Triclinic Li2MgGeSeS3 from first principles

This crystal was modelled from Li2MgGeS4 (I-4; itself a constructed crystal) by replacing 25% of the S by Se in an ordered pattern.

We optimised the atoms and lattice with plane-wave r2SCAN in our DFT code. For comparison we relaxed it with the hybrid HSE06 (VASP) and PBEsol (our DFT code).

Computing times, on virtual CPUs of a shared AMD EPYC server
Method | k-points | One run
r2SCAN (our DFT code) | 6×6×6 | 2.7 min on 1 CPU
PBEsol (our DFT code) | 6×6×6 | 89 s on 1 CPU
r2SCAN+SOC (our DFT code) | 6×6×6 | 3.7 min on 2 CPUs
HSE06 (VASP) | 3×3×3 | not given
One run is the wall time to compute the 8-atom cell from scratch, at fixed geometry with those k-points, plus any analysis of its bands, orbitals and charges, which differs between methods. Semilocal runs correct the energies, forces and stresses of HSE06 (VASP) for a coarse k-mesh, and a single run's time leaves them out.

The formation energy's elemental references include the S8 molecule. The HSE06 k-mesh is coarse, which can put its gap about 0.05 eV off.

The crystal is triclinic (P1). Its primitive cell in fractional coordinates:
a, b, c = 6.682, 6.703, 6.725 Å; α, β, γ = 129.89°, 129.4°, 74.15°
Li 0.0174 0.9948 0.0003
Li 0.2331 0.7354 0.4812
Mg 0.4941 0.5114 0
Se 0.6445 0.134 0.0334
S 0.8581 0.9069 0.5066
S 0.0979 0.6041 0.9664
S 0.4018 0.3585 0.5011
Ge 0.7532 0.2548 0.511

At 0 K, r2SCAN finds no imaginary vibration at the zone centre. Its r2SCAN energy of mixing from Li2MgGeS4 and Li2MgGeSe4 in the I-4 structure is +3 meV/atom.

Property | Method and value
Band gap (eV) | r2SCAN gives 3.08, HSE06 gives 3.81, PBEsol gives 2.57
Formation energy (eV/atom) | r2SCAN gives −1.176, HSE06 gives −1.114, PBEsol gives −1.012
Volume per atom (Å³) | r2SCAN gives 21.74, HSE06 gives 21.71, PBEsol gives 21.44
Mean static permittivity | r2SCAN gives 6.9, PBEsol gives 7.4
Bulk modulus (GPa) | PBEsol gives 39

In r2SCAN the gap is nearly direct; the valence edge is mainly S p and Se p; the conduction edge is mainly Ge s and S p. Local-orbital PBEsol in the program CP2K has no result, as its relaxation didn't settle in 14 steps.